Relaxed crystal structures

Cu3NbO4 (I23), relaxed in r2SCAN+U:
{"group": "I23", "cell": {"a": 9.49}, "sites": [["Nb", "8c", 0.1221, 0.1221, 0.1221], ["Cu", "24f", 0.455, 0.1335, 0.2251], ["O", "8c", 0.9032, 0.9032, 0.9032], ["O", "24f", 0.3202, 0.1348, 0.0839]]}

Cu3Nb7O19 (P63/m), relaxed in r2SCAN+U:
{"group": "P6_3/m", "cell": {"a": 6.237, "c": 20.224}, "sites": [["Nb", "2b", 0, 0, 0], ["Nb", "12i", 0.3359, 0.0291, 0.1568], ["Cu", "6g", 0.5, 0, 0], ["O", "12i", 0.2764, 0.0303, 0.0566], ["O", "12i", 0.0873, 0.6655, 0.1544], ["O", "6h", 0.3643, 0.079, 0.25], ["O", "4e", 0, 0, 0.1632], ["O", "4f", "2/3", "1/3", 0.1368]]}

LaCuO2 (P63/mmc), relaxed in PBEsol:
{"group": "P6_3/mmc", "cell": {"a": 3.822, "c": 11.179}, "sites": [["La", "2a", 0, 0, 0], ["Cu", "2c", "1/3", "2/3", 0.25], ["O", "4f", "1/3", "2/3", 0.0901]]}

Cu3Nb7O19 (P21), relaxed in r2SCAN+U:
{"group": "P2_1", "cell": {"a": 6.118, "b": 20.283, "c": 6.265, "beta": 117.55}, "sites": [["Cu", "2a", 0.0052, 0, 0.0141], ["Cu", "2a", 0.0302, 0.5016, 0.5437], ["Cu", "2a", 0.4946, 0.0077, 0.0125], ["Nb", "2a", 0.1622, 0.8446, 0.475], ["Nb", "2a", 0.1743, 0.6585, 0.482], ["Nb", "2a", 0.1962, 0.1519, 0.1568], ["Nb", "2a", 0.207, 0.3406, 0.1627], ["Nb", "2a", 0.4843, 0.1659, 0.8168], ["Nb", "2a", 0.4885, 0.501, 0.4621], ["Nb", "2a", 0.4937, 0.3529, 0.8214], ["O", "2a", 0.03, 0.1567, 0.3698], ["O", "2a", 0.0434, 0.3474, 0.3809], ["O", "2a", 0.1543, 0.7525, 0.429], ["O", "2a", 0.1597, 0.1434, 0.8165], ["O", "2a", 0.1626, 0.3616, 0.8264], ["O", "2a", 0.1648, 0.8533, 0.0717], ["O", "2a", 0.1715, 0.6554, 0.0866], ["O", "2a", 0.1982, 0.2513, 0.1353], ["O", "2a", 0.2219, 0.9458, 0.4686], ["O", "2a", 0.2354, 0.5604, 0.4819], ["O", "2a", 0.2457, 0.4474, 0.2192], ["O", "2a", 0.2507, 0.0577, 0.2231], ["O", "2a", 0.4381, 0.2558, 0.7975], ["O", "2a", 0.4387, 0.849, 0.8339], ["O", "2a", 0.4454, 0.6567, 0.8392], ["O", "2a", 0.4565, 0.4483, 0.738], ["O", "2a", 0.4644, 0.06, 0.7505], ["O", "2a", 0.4771, 0.1648, 0.494], ["O", "2a", 0.4889, 0.3414, 0.5012]]}

Cu3Nb7O19 (R-3c), relaxed in r2SCAN+U:
{"group": "R-3c", "cell": {"a": 6.249, "c": 60.714}, "sites": [["Nb", "6b", 0, 0, 0], ["Nb", "36f", 0.6658, 0.9727, 0.0522], ["Cu", "18d", 0.5, 0, 0], ["O", "36f", 0.7218, 0.9682, 0.0188], ["O", "36f", 0.9128, 0.3366, 0.0514], ["O", "18e", 0.3958, 0, 0.25], ["O", "12c", 0, 0, 0.0526], ["O", "12c", 0, 0, 0.1199]]}
